Relaxed structures: I-42d CdSnAs2(110) on P-4m2 AlInAs2(100) [zincblende (110)]

1 cell of CdSnAs2(110) on 2 of AlInAs2(100), with [1-11] along [011]; the film is strained by −1.6% and −4.3% in the plane and +2.2% along its normal. The learned potential PET-MAD placed the film on the substrate, for up to three pairs of terminations. DFT then relaxed up to 6 Å on each side of the interface, with the rest of the substrate held and the rest of the film rigid, and the same atoms of each slab alone.

The strained slab of I-42d CdSnAs2(110) alone (22 As, 11 Cd and 11 Sn atoms), relaxed in r2SCAN+rVV10:
44
Lattice="4.1398 5.8982 0 -4.1398 5.8982 0 0 0 36" pbc="T T F"
As 2.046 4.198 6.467
As -2.044 4.092 6.822
Sn 0.085 5.42 7.419
Cd -0.066 11.365 7.443
Cd 2.033 3.128 8.926
Sn 2.026 8.771 9.129
As 0.034 1.436 9.235
As -0.115 7.308 9.171
As -2.076 4.312 11.316
As 2.085 4.328 11.338
Sn -4.123 5.875 11.385
Cd -0.006 5.885 11.41
As 0 1.395 13.55
Cd -2.067 2.965 13.556
Sn 2.053 2.952 13.576
As -0.016 7.326 13.594
Cd 0.003 0.016 15.795
As -2.069 4.344 15.801
As 2.054 4.377 15.757
Sn -0.015 5.901 15.776
As -0.017 1.428 18.02
Cd 2.072 2.965 17.981
As -0.001 7.293 17.976
Sn 2.053 8.85 18.001
As 2.07 4.344 20.226
As -2.085 4.377 20.183
Cd 0.002 5.914 20.22
Sn 4.125 5.901 20.201
As 0 1.395 22.401
Cd -2.067 2.965 22.407
Sn 2.053 2.952 22.427
As -0.016 7.326 22.445
As -2.057 4.313 24.647
Sn -0.02 5.9 24.612
Cd 0 11.759 24.582
As 2.039 4.333 24.664
As 0.096 1.392 26.799
As -0.03 7.356 26.76
Sn -2.018 2.891 26.861
Cd 2.079 3.094 27.057
Cd 0.087 5.487 28.542
Sn -0.073 11.33 28.588
As -2.077 4.109 29.173
As 2.105 4.188 29.496

The interface (12 Al, 46 As, 11 Cd, 12 In and 11 Sn atoms), relaxed in r2SCAN+rVV10:
92
Lattice="4.1398 5.8982 0 -4.1398 5.8982 0 0 0 61.44" pbc="T T F"
As -0.004 1.471 6.835
As -0.004 7.369 6.835
Al -2.074 8.454 7.578
Al 2.066 8.454 7.578
In 0.002 0.035 9.066
In 0.002 5.933 9.066
As -2.07 4.321 9.245
As 2.07 4.321 9.245
As 0 1.577 11.232
As 0 7.475 11.232
Al -2.07 8.831 11.287
Al 2.07 8.831 11.287
In 0 0 13.33
As -2.07 4.297 13.33
As 2.07 4.297 13.33
In 0 5.898 13.33
As 0 1.601 15.4
Al -2.07 2.949 15.4
Al 2.07 2.949 15.4
As 0 7.499 15.4
In 0 0 17.47
As -2.07 4.297 17.47
As 2.07 4.297 17.47
In 0 5.898 17.47
As 0 1.601 19.54
Al -2.07 2.949 19.54
Al 2.07 2.949 19.54
As 0 7.499 19.54
In 0 0 21.61
As -2.07 4.297 21.61
As 2.07 4.297 21.61
In 0 5.898 21.61
As 0 1.601 23.68
Al -2.07 2.949 23.68
Al 2.07 2.949 23.68
As 0 7.499 23.68
As -2.07 4.308 25.746
As 2.071 4.314 25.715
In -0.001 0.008 25.755
In 0.002 5.911 25.767
As 0.013 1.615 27.82
Al 2.069 2.974 27.772
Al 2.072 8.83 27.794
As -0.012 7.507 27.854
As 2.088 4.306 29.793
As -2.086 4.351 29.83
In 0.055 5.878 29.914
In 4.083 5.926 29.896
Sn -2.006 2.899 32.038
Cd 1.998 3.014 32.044
As 0.021 1.361 32.113
As -0.028 7.34 32.116
As -2.102 4.355 34.205
Cd -0.022 0.046 34.341
As 2.08 4.34 34.311
Sn -0.003 5.853 34.279
As -0.006 7.29 36.448
As -0.026 1.423 36.547
Cd -2.095 2.998 36.462
Sn -2.08 8.821 36.488
As 2.063 4.328 38.675
As -2.093 4.361 38.72
Cd -0.004 5.899 38.681
Sn 4.116 5.885 38.701
As -0.022 1.412 40.882
Cd 2.066 2.949 40.92
As -0.006 7.277 40.926
Sn 2.048 8.834 40.901
As -2.077 4.328 43.101
As 2.047 4.361 43.145
Sn -0.024 5.885 43.127
Cd 4.136 5.899 43.107
Sn 2.048 2.936 45.327
As -0.022 7.31 45.308
Cd 2.066 8.847 45.345
As -0.006 1.379 45.352
As 2.063 4.328 47.526
Cd -0.004 5.899 47.532
As -2.093 4.361 47.571
Sn 4.116 5.885 47.552
Cd -2.077 8.794 49.708
Sn 2.043 8.833 49.737
As -0.037 1.368 49.789
As 0.007 7.246 49.773
As 2.159 4.325 51.924
As -2.107 4.392 51.885
Sn 0.045 5.825 51.987
Cd 0.002 0.129 52.182
Sn -2.15 8.366 53.714
Cd 2.15 8.42 53.668
As -0.013 7.042 54.298
As 0.028 1.223 54.621
